Relaxed structures from a DFT study of an O vacancy in amorphous In-Ga oxide (In:Ga = 2:1)

They can include metastable forms and reference structures, such as a clean host or a free molecule. Learned potentials proposed many of the starting structures, and made any amorphous part.

A periodic cell (Ga24In48O107, charge +2), relaxed in r2SCAN:
179
Lattice="13.2072 0 0 0 13.2072 0 0 0 13.2072" pbc="T T T"
In 5.206 0.682 0.015
O 3.071 1.572 0.092
In 2.759 8.236 0.237
O 4.385 12.011 0.155
Ga 1.477 0.43 0.303
O 13.069 3.86 0.342
In 5.378 5.623 0.303
O 0.692 8.898 0.321
O 4.776 7.634 0.379
O 9.834 11.388 0.36
In 1.594 5.208 0.631
O 3.727 4.261 0.676
O 6.277 9.973 0.731
Ga 11.412 4.689 0.766
In 7.858 11.32 1.006
In 11.33 12.824 1.059
O 9.664 0.836 1.375
O 12.097 6.353 1.385
In 7.085 2.923 1.504
O 1.807 12.027 1.501
In 0.216 10.526 1.646
Ga 3.553 11.295 1.586
O 6.71 4.896 1.708
O 2.232 6.877 1.744
O 8.831 7.352 1.717
O 5.366 1.775 1.828
O 3.493 9.487 1.973
O 1.447 1.318 2.066
In 3.31 2.811 2.203
O 11.136 3.729 2.333
In 5.536 8.854 2.261
O 1.468 4.077 2.443
In 13.049 2.7 2.451
O 7.054 12.577 2.53
O 12.031 11.639 2.611
O 8.738 10.355 2.718
Ga 9.464 8.738 2.775
O 11.862 1.106 3.038
In 7.739 6.15 3.046
Ga 11.804 6.715 3.14
In 9.915 1.826 3.216
O 5.813 7.052 3.16
O 11.232 8.482 3.169
O 0.789 9.433 3.249
O 3.936 12.135 3.208
Ga 2.217 0.056 3.265
O 8.054 2.705 3.268
In 5.553 0.498 3.497
In 2.423 8.291 3.53
O 3.456 1.391 3.82
O 3.73 4.145 3.915
O 6.198 9.863 4.016
In 1.616 5.197 4.197
O 10.368 5.904 4.157
In 8.132 11.752 4.172
O 13.159 6.509 4.326
O 8.566 7.934 4.345
In 12.068 12.758 4.448
In 4.906 5.816 4.546
O 9.632 13.19 4.499
O 1.075 12.727 4.589
O 13.101 3.415 4.659
In 12.559 9.334 4.677
O 2.997 6.744 4.792
O 7.102 5.21 4.876
O 5.829 2.006 5.021
O 3.367 9.536 4.983
In 4.759 11.078 5.04
In 11.265 4.254 5.119
O 6.406 12.572 5.223
O 9.84 2.784 5.31
In 7.662 3.112 5.313
Ga 7.209 8.937 5.259
Ga 9.902 7.185 5.44
O 11.576 10.956 5.373
In 3.881 2.772 5.544
O 8.336 10.32 5.896
O 0.859 8.625 6.022
O 11.232 8.262 6.065
O 6.391 7.573 6.198
O 11.839 0.519 6.329
Ga 0.707 3.208 6.342
O 1.506 4.868 6.293
O 4.018 12.779 6.253
O 2.074 2.026 6.358
O 4.494 4.911 6.418
In 1.976 13.141 6.405
In 9.753 0.711 6.49
Ga 5.963 0.737 6.557
Ga 2.51 9.205 6.564
Ga 7.299 5.931 6.739
O 7.772 1.433 6.835
O 11.724 5.371 6.884
O 9.036 6.528 6.905
In 12.95 7.093 6.906
O 5.525 10.322 6.941
In 10.459 10.296 6.947
O 2.22 10.934 7.237
O 7.439 4.061 7.265
In 2.885 6.077 7.34
O 4.82 2.131 7.431
O 12.713 2.948 7.71
In 7.412 11.284 7.732
O 9.469 12.031 7.743
O 3.609 8.252 7.849
In 5.739 8.348 8.128
In 4.246 11.577 8.081
In 5.365 4.174 8.19
O 6.058 12.908 8.19
O 0.883 13.075 8.247
In 12.243 1.021 8.299
O 1.322 7.051 8.27
O 12.351 10.446 8.258
O 6.384 6.181 8.446
O 10.048 1.466 8.543
Ga 12.008 4.463 8.5
Ga 0.797 11.172 8.453
O 10.03 9.035 8.594
O 7.386 9.416 8.624
In 8.209 2.519 8.684
In 9.967 6.805 8.748
O 11.969 7.398 8.909
O 3.614 5.052 9.002
In 4.821 1.282 9.42
O 10.393 4.761 9.356
O 3.355 12.949 9.378
Ga 11.709 9.267 9.545
O 6.208 2.887 9.598
O 0.058 4.939 9.725
O 4.603 10.505 9.85
O 1.702 10.435 9.856
In 9.988 12.583 9.867
O 11.981 13.105 10.017
In 3.351 8.856 10.062
O 8.084 11.66 10.093
In 1.784 0.793 10.181
In 0.481 6.95 10.214
In 8.652 9.459 10.212
O 8.808 7.167 10.441
O 5.476 7.971 10.421
O 3.318 2.236 10.537
In 6.855 6.126 10.514
O 7.922 1.317 10.575
O 0.21 1.973 10.59
O 8.134 4.223 10.68
Ga 3.374 5.519 10.731
O 10.58 10.446 10.706
O 12.88 8.81 10.94
O 2.565 7.176 11.029
Ga 7.133 12.89 10.992
O 5.342 0.005 11.126
Ga 9.954 4.268 11.141
In 3.728 11.724 11.323
Ga 7.049 2.848 11.38
O 5.044 5.18 11.443
Ga 11.914 1.169 11.51
O 11.235 3.011 11.536
In 0.098 3.869 11.454
In 0.818 10.427 11.746
O 10.242 0.342 11.848
O 2.236 4.406 11.807
O 1.789 12.604 11.856
O 2.924 9.817 12.089
Ga 3.625 3.06 12.211
O 8.246 9.228 12.223
O 0.227 6.276 12.281
In 6.204 8.636 12.304
O 5.527 2.644 12.427
Ga 10.796 10.26 12.539
O 7.105 6.632 12.562
O 10.24 5.349 12.66
In 9.128 7.247 12.771
Ga 8.925 0.983 12.925
O 7.387 13.025 12.871
O 8.162 2.66 12.973
O 10.909 8.444 12.997
O 12.453 11.097 12.982
O 12.816 0.762 13.168
Ga 12.555 7.621 13.173

A periodic cell (Ga24In48O107, charge +2), relaxed in HSE06:
179
Lattice="13.2072 0 0 0 13.2072 0 0 0 13.2072" pbc="T T T"
In 5.195 0.684 0.005
O 3.062 1.573 0.105
In 2.764 8.258 0.243
O 4.382 12.012 0.162
Ga 1.462 0.442 0.306
O 13.096 3.889 0.309
In 5.369 5.623 0.289
O 9.811 11.356 0.346
O 4.776 7.629 0.374
O 0.687 8.929 0.355
In 1.599 5.213 0.628
O 3.725 4.255 0.677
Ga 11.428 4.692 0.738
O 6.303 9.933 0.739
In 7.849 11.302 1.023
In 11.312 12.789 0.972
O 9.7 0.821 1.381
O 12.084 6.357 1.377
In 7.077 2.925 1.522
O 1.806 12.048 1.507
Ga 3.545 11.306 1.596
O 6.691 4.892 1.693
O 2.229 6.891 1.704
O 8.834 7.334 1.727
In 0.211 10.557 1.657
O 5.378 1.758 1.816
O 3.489 9.494 1.973
O 1.413 1.332 2.065
In 3.299 2.82 2.2
O 11.145 3.706 2.267
In 5.512 8.851 2.265
In 13.039 2.725 2.496
O 1.466 4.088 2.453
O 7.049 12.556 2.533
O 12.049 11.725 2.57
O 8.733 10.334 2.73
Ga 9.469 8.72 2.784
In 7.696 6.16 3.024
Ga 11.853 6.718 3.138
O 11.867 1.186 3.188
In 9.914 1.811 3.221
O 5.798 7.053 3.164
O 11.236 8.473 3.182
O 3.929 12.134 3.216
Ga 2.195 0.071 3.26
O 8.066 2.7 3.265
O 0.805 9.525 3.285
In 5.538 0.478 3.482
In 2.365 8.279 3.518
O 3.45 1.394 3.786
O 3.741 4.131 3.92
O 6.18 9.834 4.022
In 1.621 5.211 4.203
O 10.488 5.895 4.204
O 0.1 6.663 4.205
In 8.122 11.746 4.168
O 8.586 7.908 4.351
In 4.893 5.807 4.539
In 12.071 12.752 4.453
O 9.598 13.186 4.506
O 1.075 12.752 4.604
O 13.094 3.5 4.688
O 3.011 6.747 4.737
In 12.574 9.301 4.692
O 7.107 5.21 4.857
O 5.815 1.987 5.005
O 3.349 9.527 4.972
In 4.748 11.056 5.044
In 11.242 4.226 5.216
Ga 7.226 8.929 5.246
O 6.379 12.554 5.202
O 9.811 2.788 5.331
In 7.641 3.102 5.3
Ga 9.93 7.173 5.44
O 11.582 10.937 5.351
In 3.879 2.761 5.53
O 8.325 10.324 5.886
O 11.241 8.261 6.079
O 0.849 8.648 6.084
O 6.439 7.58 6.221
O 11.795 0.487 6.344
O 2.068 2.022 6.326
O 1.569 4.856 6.285
O 4.013 12.771 6.256
Ga 0.725 3.23 6.351
O 4.506 4.941 6.419
In 1.984 13.141 6.412
Ga 5.937 0.716 6.54
In 9.724 0.696 6.483
Ga 2.526 9.208 6.565
Ga 7.316 5.923 6.732
O 7.746 1.419 6.811
O 11.795 5.389 6.906
O 9.07 6.484 6.897
O 5.504 10.318 6.948
In 10.479 10.318 6.949
In 12.936 7.163 7.002
O 7.426 4.047 7.245
O 2.235 10.931 7.251
O 4.813 2.129 7.419
In 2.889 6.066 7.373
O 12.717 2.953 7.713
In 7.402 11.273 7.712
O 9.449 12.021 7.739
O 3.616 8.239 7.849
In 5.749 8.335 8.127
In 4.25 11.579 8.088
In 5.374 4.171 8.169
O 6.058 12.895 8.174
O 0.872 13.07 8.239
In 12.23 1.021 8.275
O 1.325 7.022 8.307
O 12.357 10.441 8.261
O 6.404 6.171 8.447
O 10.008 1.461 8.524
Ga 12.031 4.476 8.523
Ga 0.804 11.165 8.451
O 10.028 9.041 8.577
O 7.361 9.44 8.64
In 8.164 2.475 8.656
In 9.962 6.813 8.748
O 3.637 5.034 9.005
O 11.957 7.408 8.951
In 4.811 1.286 9.418
O 10.409 4.783 9.351
O 3.356 12.959 9.364
O 6.208 2.879 9.578
Ga 11.699 9.281 9.557
O 0.058 4.951 9.763
O 1.688 10.438 9.866
O 4.573 10.517 9.862
In 9.952 12.62 9.859
O 11.929 13.146 9.993
In 3.36 8.861 10.065
O 8.092 11.669 10.11
In 1.786 0.777 10.181
In 0.489 6.959 10.25
In 8.65 9.462 10.199
O 8.801 7.165 10.42
O 5.493 7.983 10.422
O 3.308 2.216 10.541
In 6.866 6.126 10.512
O 7.904 1.308 10.566
O 0.224 1.955 10.595
O 8.134 4.215 10.696
Ga 3.392 5.52 10.727
O 10.571 10.434 10.701
O 12.884 8.821 10.941
O 2.587 7.176 10.997
Ga 7.124 12.885 11.006
Ga 9.961 4.272 11.12
O 5.334 13.204 11.123
In 3.72 11.724 11.334
Ga 7.051 2.838 11.377
In 0.132 3.84 11.447
O 5.06 5.197 11.441
Ga 11.898 1.185 11.497
O 11.25 3.02 11.506
O 2.257 4.408 11.801
In 0.814 10.419 11.752
O 10.231 0.35 11.863
O 1.796 12.606 11.857
O 2.906 9.814 12.088
Ga 3.615 3.046 12.21
O 8.253 9.195 12.197
O 0.274 6.324 12.305
In 6.223 8.609 12.311
O 5.509 2.628 12.395
Ga 10.782 10.232 12.527
O 10.247 5.348 12.639
O 7.116 6.622 12.56
In 9.133 7.235 12.77
O 7.381 13.01 12.88
Ga 8.911 0.967 12.954
O 8.126 2.627 12.992
O 10.911 8.427 12.991
O 12.436 11.082 12.973
O 12.806 0.746 13.144
Ga 12.568 7.635 13.199

A periodic cell (Ga24In48O107, charge +2), relaxed in r2SCAN:
179
Lattice="13.2072 0 0 0 13.2072 0 0 0 13.2072" pbc="T T T"
O 4.417 12.129 0.048
Ga 1.427 0.424 0.321
Ga 12.714 7.577 0.311
O 4.854 7.75 0.282
O 0.729 8.989 0.342
O 9.857 11.342 0.444
O 12.851 3.725 0.479
In 1.734 5.141 0.521
In 5.596 5.784 0.543
O 3.851 4.607 0.84
In 11.162 12.964 0.796
O 9.737 1.349 0.927
Ga 11.339 4.698 0.899
O 6.612 9.865 0.949
In 7.933 11.436 1.176
O 1.742 11.958 1.171
Ga 3.531 11.396 1.43
In 7.332 2.826 1.468
O 12.09 6.321 1.547
O 7.122 4.857 1.617
O 2.137 7.005 1.576
In 0.084 10.624 1.627
O 5.406 1.852 1.675
O 1.812 1.462 1.835
O 3.52 9.588 1.838
O 8.902 7.459 1.856
In 5.515 8.806 2.243
In 3.588 3.138 2.285
O 1.555 4.165 2.428
O 11.919 11.838 2.438
In 13.164 2.815 2.488
O 11.12 3.892 2.581
O 7.195 12.786 2.626
O 11.956 1.216 2.851
O 5.805 6.88 2.932
Ga 9.35 8.879 2.945
O 8.816 10.557 2.918
In 10.028 1.965 3.054
In 7.851 6.144 3.132
O 3.903 12.281 3.052
Ga 2.409 0.285 3.194
Ga 11.572 6.756 3.219
O 0.618 9.424 3.204
O 8.107 2.617 3.298
In 2.395 8.442 3.304
O 11.129 8.533 3.32
In 5.633 0.665 3.446
O 3.6 1.575 3.837
O 3.777 4.317 4.043
O 5.991 9.814 4.027
In 1.62 5.341 4.174
O 10.096 5.983 4.186
In 8.155 11.92 4.329
In 12.031 12.809 4.29
O 1.076 12.949 4.31
O 9.758 0.111 4.402
O 12.845 6.193 4.416
O 2.987 6.901 4.549
O 8.401 8.075 4.453
O 0.012 3.44 4.673
In 4.936 6.043 4.681
In 12.538 9.279 4.794
O 7.087 5.233 4.926
O 3.057 9.744 4.946
O 5.968 2.12 5.011
In 11.371 4.422 4.998
In 4.631 11.13 4.954
O 9.962 2.909 5.248
O 6.248 12.661 5.196
In 7.798 3.203 5.345
O 11.617 11.006 5.34
Ga 6.964 9.056 5.42
Ga 9.789 7.341 5.473
In 4.053 2.878 5.594
O 8.225 10.397 5.927
O 0.824 8.364 6.009
O 6.178 7.511 6.149
O 11.268 8.165 6.129
In 1.776 0.19 6.178
O 12.067 0.613 6.181
O 2.186 2.216 6.327
O 3.581 12.445 6.259
In 9.931 0.932 6.358
Ga 0.787 3.366 6.352
O 1.427 5.126 6.35
O 4.507 4.883 6.528
Ga 2.405 9.108 6.519
Ga 6.209 0.833 6.56
Ga 7.239 5.986 6.776
O 5.534 10.217 6.82
O 7.932 1.519 6.852
O 8.963 6.591 6.901
O 11.655 5.286 7.044
In 13.003 6.892 7.009
In 10.528 10.468 7.004
O 7.503 4.102 7.333
O 4.969 2.059 7.419
O 9.419 12.223 7.523
In 2.95 5.928 7.567
O 3.528 7.985 7.593
O 12.977 3.018 7.819
In 7.413 11.219 7.781
O 2.022 10.342 7.971
In 4.098 11.384 7.986
O 5.995 12.792 8.033
O 12.44 10.236 8.078
O 1.017 13.1 8.075
In 12.372 1.08 8.223
O 10.315 1.768 8.309
In 5.482 4.113 8.274
In 5.572 8.379 8.332
O 6.441 6.206 8.482
O 10.122 8.989 8.451
Ga 11.87 4.255 8.618
In 10.03 6.735 8.633
O 1.366 6.867 8.59
O 7.373 9.316 8.668
Ga 0.49 11.388 8.655
In 8.47 2.83 8.851
O 12.011 7.206 9.094
O 10.149 4.571 9.299
O 3.882 5.136 9.262
In 5.007 1.063 9.374
Ga 11.885 9.082 9.427
O 4.274 9.862 9.448
O 11.768 12.631 9.364
In 2.508 8.73 9.569
O 3.522 12.56 9.615
In 9.749 13.092 9.566
O 6.312 2.78 9.661
O 3.249 2.18 9.861
O 8.338 11.581 9.937
In 1.903 0.587 10.05
In 8.875 9.421 10.122
O 12.764 4.603 10.202
O 13.185 1.48 10.345
O 0.464 8.858 10.334
O 8.582 1.385 10.44
In 0.477 6.486 10.438
O 9.078 7.155 10.428
In 7.181 6.263 10.532
O 5.499 7.615 10.503
O 0.74 11.936 10.512
Ga 4.266 6.195 10.708
O 10.939 9.989 10.738
O 8.054 4.34 10.786
O 5.686 13.14 10.988
Ga 9.87 4.435 11.21
O 2.728 7.129 11.168
In 4.259 11.306 11.218
Ga 12.342 13.118 11.158
O 6.173 10.513 11.34
Ga 7.179 12.061 11.255
Ga 6.478 3.349 11.453
O 5.508 5.068 11.615
O 10.563 0.07 11.723
Ga 3.202 2.65 11.665
In 12.956 3.088 11.693
O 10.707 2.915 11.766
In 0.701 10.291 11.822
O 2.772 9.932 11.865
O 2.492 0.909 12.138
O 1.834 3.772 12.076
Ga 9.382 1.562 12.219
O 4.949 2.463 12.176
O 8.685 9.286 12.209
In 6.446 8.779 12.361
O 0.363 6.334 12.488
O 7.286 6.841 12.637
Ga 10.649 10.139 12.557
O 7.602 2.453 12.698
O 10.237 5.413 12.775
O 12.911 0.603 12.926
O 12.354 11.122 12.891
O 7.491 12.84 12.884
In 5.613 0.658 13.032
In 9.296 7.341 12.957
In 2.82 8.234 13.2
O 11.13 8.408 13.152

A periodic cell (Ga24In48O107, charge +2), relaxed in HSE06:
179
Lattice="13.2072 0 0 0 13.2072 0 0 0 13.2072" pbc="T T T"
O 4.389 12.117 0.056
Ga 1.415 0.41 0.336
Ga 12.714 7.571 0.294
O 4.86 7.742 0.283
O 0.718 8.983 0.341
O 9.824 11.309 0.426
O 12.873 3.729 0.457
In 1.739 5.137 0.518
In 5.568 5.772 0.488
O 3.847 4.588 0.849
In 11.142 12.909 0.757
O 9.789 1.324 0.928
Ga 11.355 4.696 0.871
O 6.651 9.82 0.964
In 7.919 11.426 1.196
O 1.723 11.938 1.169
Ga 3.503 11.394 1.444
In 7.272 2.862 1.474
O 12.092 6.318 1.53
O 2.147 7.005 1.532
O 7.036 4.881 1.641
In 0.07 10.614 1.631
O 5.397 1.837 1.676
O 1.789 1.446 1.849
O 3.529 9.583 1.847
O 8.888 7.449 1.872
In 3.576 3.143 2.301
In 5.511 8.82 2.255
O 1.551 4.163 2.429
O 11.944 11.88 2.424
In 13.154 2.828 2.489
O 11.134 3.887 2.542
O 7.165 12.756 2.645
O 8.813 10.547 2.928
O 11.962 1.26 2.951
In 10.028 1.963 3.028
O 5.802 6.935 3.009
Ga 9.359 8.873 2.952
In 7.808 6.162 3.133
O 3.875 12.285 3.059
Ga 2.392 0.294 3.217
Ga 11.585 6.738 3.208
O 0.614 9.427 3.21
O 8.126 2.652 3.262
In 2.384 8.44 3.285
O 11.133 8.514 3.319
In 5.612 0.651 3.447
O 3.599 1.583 3.83
O 5.986 9.819 4.041
O 3.774 4.314 4.051
In 1.61 5.329 4.18
O 10.126 5.967 4.186
In 8.143 11.919 4.329
In 12.021 12.81 4.299
O 9.732 0.108 4.406
O 12.869 6.195 4.392
O 1.077 12.97 4.355
O 2.972 6.891 4.503
O 8.433 8.073 4.466
O 0.018 3.467 4.688
In 4.915 6.041 4.687
In 12.535 9.261 4.798
O 7.091 5.24 4.927
O 3.072 9.723 4.937
O 5.967 2.125 4.99
In 11.372 4.41 5.002
In 4.631 11.117 4.983
O 9.95 2.921 5.236
O 6.219 12.669 5.194
In 7.796 3.205 5.321
O 11.611 10.986 5.331
Ga 6.994 9.046 5.394
Ga 9.818 7.316 5.471
In 4.062 2.884 5.591
O 8.184 10.425 5.921
O 0.825 8.376 6.023
O 11.304 8.119 6.121
In 1.805 0.202 6.204
O 12.009 0.57 6.204
O 6.213 7.535 6.174
In 9.908 0.946 6.346
O 2.195 2.225 6.317
O 3.568 12.417 6.283
Ga 0.795 3.374 6.363
O 1.449 5.125 6.359
O 4.511 4.89 6.523
Ga 2.422 9.094 6.507
Ga 6.206 0.838 6.552
O 7.922 1.526 6.82
Ga 7.255 5.99 6.774
O 8.988 6.573 6.9
O 5.497 10.234 6.858
O 11.698 5.275 7.03
In 13.015 6.894 7.001
In 10.56 10.546 7.033
O 7.51 4.095 7.322
O 4.971 2.063 7.41
O 9.393 12.23 7.546
In 2.956 5.92 7.579
O 3.537 7.97 7.585
O 12.967 2.994 7.809
In 7.4 11.225 7.777
O 2.038 10.325 7.967
In 4.097 11.378 8.013
O 6 12.805 8.034
O 12.443 10.294 8.101
O 1.01 13.106 8.08
In 12.348 1.069 8.214
O 10.29 1.782 8.289
In 5.498 4.111 8.258
In 5.58 8.389 8.322
O 10.133 9.028 8.419
O 6.446 6.189 8.471
Ga 11.889 4.259 8.607
In 10.048 6.755 8.621
O 1.374 6.872 8.589
O 7.359 9.349 8.684
Ga 0.556 11.377 8.655
In 8.476 2.844 8.837
O 12.018 7.231 9.076
O 3.897 5.123 9.247
O 10.186 4.598 9.3
In 5.018 1.056 9.375
Ga 11.888 9.102 9.413
O 11.723 12.687 9.393
O 4.254 9.844 9.466
In 2.509 8.71 9.555
O 3.512 12.542 9.633
In 9.714 13.117 9.585
O 6.315 2.776 9.651
O 3.264 2.146 9.881
O 8.332 11.593 9.973
In 1.903 0.579 10.076
In 8.882 9.424 10.103
O 12.814 4.618 10.165
O 0.475 8.877 10.321
O 13.204 1.499 10.36
In 0.474 6.509 10.424
O 9.061 7.17 10.372
O 8.611 1.443 10.453
In 7.192 6.262 10.509
O 5.519 7.599 10.482
O 0.724 11.935 10.506
Ga 4.282 6.193 10.681
O 10.929 9.958 10.738
O 8.065 4.346 10.753
O 5.676 13.126 10.989
O 2.754 7.139 11.149
Ga 9.874 4.444 11.195
In 4.244 11.285 11.23
Ga 12.328 13.163 11.152
Ga 7.156 12.037 11.283
Ga 6.509 3.332 11.442
O 6.145 10.498 11.38
O 5.509 5.054 11.6
O 10.555 0.091 11.74
Ga 3.223 2.638 11.677
In 12.998 3.136 11.665
O 10.742 2.95 11.771
In 0.689 10.294 11.825
O 2.753 9.945 11.899
O 1.866 3.78 12.072
O 2.481 0.918 12.161
Ga 9.422 1.607 12.236
O 4.978 2.448 12.178
O 8.68 9.246 12.182
In 6.461 8.763 12.37
O 0.368 6.338 12.463
O 7.289 6.824 12.614
Ga 10.632 10.1 12.554
O 7.655 2.514 12.723
O 10.232 5.418 12.764
O 12.908 0.537 12.928
O 12.33 11.065 12.909
O 7.433 12.82 12.916
In 5.575 0.631 13.038
In 9.282 7.327 12.978
O 11.114 8.378 13.149
In 2.826 8.236 13.184

A periodic cell (Ga24In48O107, charge +2), relaxed in r2SCAN:
179
Lattice="13.2072 0 0 0 13.2072 0 0 0 13.2072" pbc="T T T"
Ga 1.323 0.457 0.119
Ga 12.729 7.674 0.221
O 4.973 7.827 0.312
O 12.963 3.794 0.383
O 0.68 9.128 0.398
O 9.919 11.3 0.448
In 1.765 5.191 0.52
In 5.607 5.841 0.533
O 3.868 4.656 0.928
Ga 11.454 4.771 0.878
In 11.061 12.991 0.948
O 9.546 1.295 1.036
O 6.601 9.988 0.973
Ga 3.435 11.355 1.118
In 7.977 11.509 1.11
O 1.674 12.093 1.36
In 7.36 2.862 1.473
O 12.091 6.43 1.542
O 2.182 7.065 1.489
O 5.419 1.933 1.643
O 7.144 4.91 1.582
O 1.774 1.476 1.759
In 0.156 10.616 1.769
O 8.899 7.51 1.911
O 3.566 9.621 1.859
In 3.519 3.074 2.239
In 5.561 8.88 2.287
In 13.19 2.744 2.396
O 1.501 4.198 2.402
O 11.221 3.895 2.529
O 11.896 11.758 2.465
O 7.217 12.901 2.52
O 11.933 1.178 2.853
O 8.838 10.625 2.867
O 3.931 12.233 2.863
Ga 2.339 0.155 3.007
O 5.77 6.923 2.974
Ga 9.339 8.945 3.007
In 10.032 2.008 3.087
In 7.823 6.17 3.157
Ga 11.502 6.751 3.221
In 2.424 8.345 3.197
O 8.17 2.83 3.3
O 0.653 9.37 3.33
In 5.568 0.662 3.354
O 11.099 8.529 3.448
O 3.556 1.474 3.757
O 3.689 4.222 4.035
O 6.048 9.893 4.075
In 1.511 5.213 4.25
O 10.029 5.981 4.211
In 8.141 12.025 4.229
In 12.056 12.766 4.321
O 1.105 12.851 4.292
O 9.789 0.159 4.406
O 12.732 6.133 4.47
O 2.877 6.799 4.545
O 8.393 8.159 4.52
In 4.842 5.944 4.614
O 0.037 3.401 4.695
In 4.533 11.195 4.676
O 3.301 9.502 4.792
O 7.003 5.275 4.939
In 12.554 9.179 4.915
O 5.979 2.113 4.962
In 11.382 4.418 5.014
O 6.225 12.677 5.093
O 9.967 2.929 5.254
In 7.772 3.247 5.345
In 4.019 2.778 5.542
Ga 9.745 7.359 5.517
Ga 7.001 9.198 5.519
O 11.745 10.975 5.467
O 8.27 10.628 5.8
O 0.812 8.187 6.089
In 1.849 0.024 6.171
O 12.093 0.584 6.194
O 3.761 12.464 6.165
O 2.192 2.075 6.303
O 6.24 7.608 6.256
O 11.212 8.126 6.279
Ga 2.49 8.896 6.296
In 9.996 1.003 6.367
Ga 0.756 3.19 6.406
O 1.304 5.026 6.443
Ga 6.217 0.803 6.488
O 4.445 4.849 6.492
Ga 7.18 6.024 6.789
O 7.962 1.532 6.852
O 8.927 6.565 6.938
In 12.932 6.738 7.095
O 5.905 10.102 7.12
In 10.545 10.463 7.071
O 11.558 5.073 7.204
O 2.174 10.477 7.226
O 7.485 4.133 7.325
O 4.992 2.053 7.372
In 2.863 5.821 7.58
O 3.46 7.864 7.569
O 9.609 12.386 7.619
In 7.636 11.318 7.743
O 13.116 2.768 7.933
In 4.187 11.312 7.899
O 6.058 12.787 7.974
O 8.964 9.527 8.05
O 12.425 9.984 8.135
O 1.005 12.871 8.083
In 5.468 4.112 8.227
In 12.364 0.78 8.284
O 10.536 2.046 8.259
In 5.537 8.33 8.301
Ga 0.745 11.007 8.298
O 6.303 6.191 8.521
Ga 11.648 3.693 8.637
In 10.056 6.277 8.606
In 8.428 2.697 8.804
O 1.313 6.748 8.774
O 11.871 7.2 9.021
O 3.806 4.999 9.219
In 4.966 1.076 9.284
O 9.958 4.321 9.407
O 4.202 9.763 9.381
In 2.418 8.562 9.529
O 3.509 12.593 9.466
O 6.309 2.812 9.648
O 11.831 12.367 9.578
Ga 12.077 8.976 9.666
O 1.56 10.481 9.847
In 9.787 12.827 9.757
O 3.17 2.104 9.852
O 8.169 11.436 9.905
In 1.803 0.568 10.066
O 6.692 8.38 10.126
In 8.738 9.172 10.072
O 8.585 1.249 10.33
O 13.002 1.281 10.338
O 12.498 4.324 10.279
O 9.18 7.027 10.319
In 0.164 6.228 10.479
In 7.149 6.331 10.538
O 10.72 9.83 10.521
O 0.245 8.461 10.79
O 5.639 0.059 10.94
Ga 3.727 5.679 10.913
O 7.938 4.43 11.028
O 3.129 7.407 11.179
In 4.061 11.43 11.156
Ga 7.039 12.092 11.176
Ga 9.759 4.351 11.336
Ga 6.388 3.423 11.441
Ga 12.304 12.899 11.406
Ga 3.12 2.889 11.536
O 5.926 10.683 11.534
O 5.44 5.24 11.551
O 2.432 4.612 11.7
O 1.252 12.548 11.699
O 10.435 0.011 11.785
In 12.702 2.733 11.811
In 0.855 10.376 11.803
O 10.493 2.808 11.959
O 4.833 2.585 12.118
O 1.717 1.955 12.238
O 8.7 9.306 12.202
Ga 9.177 1.395 12.262
In 6.515 8.91 12.367
Ga 10.593 10.153 12.4
O 12.261 11.207 12.429
O 0.393 6.339 12.53
O 2.906 10.255 12.483
O 7.298 6.911 12.621
O 7.436 2.359 12.683
O 10.285 5.436 12.785
O 7.556 12.89 12.756
In 5.648 0.798 12.973
In 9.306 7.351 13.016
O 12.661 0.748 13.113
O 11.121 8.456 13.072
O 4.096 12.583 13.131
In 2.954 8.29 13.204
